Relaxed structures: Ni3Al4 with Zn on 10 of 24 Ni sites

The cell and atoms relaxed within their starting symmetry. The learned potential PET-MAD chose the sites of any additives.

The crystal (Al32Ni14Zn10), relaxed in r2SCAN:
56
Lattice="10.0706 0.0127 -0.0025 -3.3449 9.5082 0.013 -3.365 -4.75 8.2154" pbc="T T T"
Zn 7.564 0.01 0.045
Ni 4.117 2.389 0.012
Al 8.003 4.772 0.041
Al 0.082 -0.045 0.111
Al 4.979 0.069 0.088
Al 1.646 2.335 0.111
Al 0.047 7.21 0.148
Al 3.312 1.014 1.998
Ni 5.865 1.219 2.05
Zn 2.573 3.629 2.024
Al 5.197 3.669 2.029
Zn -0.881 5.907 2.043
Ni 5.863 8.34 2.023
Al 1.668 -1.076 2.074
Al 0.023 3.459 2.099
Ni -2.441 3.552 2.065
Ni 4.128 5.944 2.055
Al 6.611 5.929 2.133
Al 1.653 6.099 2.12
Al 6.727 -1.126 2.238
Al -1.664 1.14 2.24
Al 5.004 -0.157 3.948
Al 0.043 0.08 3.978
Al 6.764 2.361 4.028
Ni 0.85 4.761 4.043
Al 5.069 7.146 4.026
Ni 0.824 -2.314 4.096
Ni 2.544 0.056 4.124
Al 1.598 2.349 4.127
Zn 4.19 2.305 4.06
Al 3.333 -2.346 4.166
Ni -0.862 2.429 4.152
Al -1.7 4.823 4.158
Al 3.365 4.758 4.151
Ni 2.553 7.094 4.162
Al 6.763 -1.104 6.017
Al -1.714 1.12 6.037
Al 0.163 3.621 6.076
Al 1.519 5.919 6.078
Al -3.176 5.972 6.116
Zn 7.541 -3.554 6.167
Zn -0.755 -1.17 6.195
Al 1.809 -1.218 6.157
Ni 4.286 -1.165 6.188
Ni 0.747 1.207 6.183
Zn 5.797 1.18 6.227
Zn -2.515 3.577 6.176
Al 4.894 3.583 6.155
Al 3.188 1.178 6.252
Ni -4.191 4.765 8.132
Al 3.184 -2.286 8.173
Zn 5.797 -2.309 8.179
Al 0.383 0.003 8.211
Zn -0.767 2.345 8.194
Al 1.847 2.302 8.209
Ni -5.787 2.37 8.216
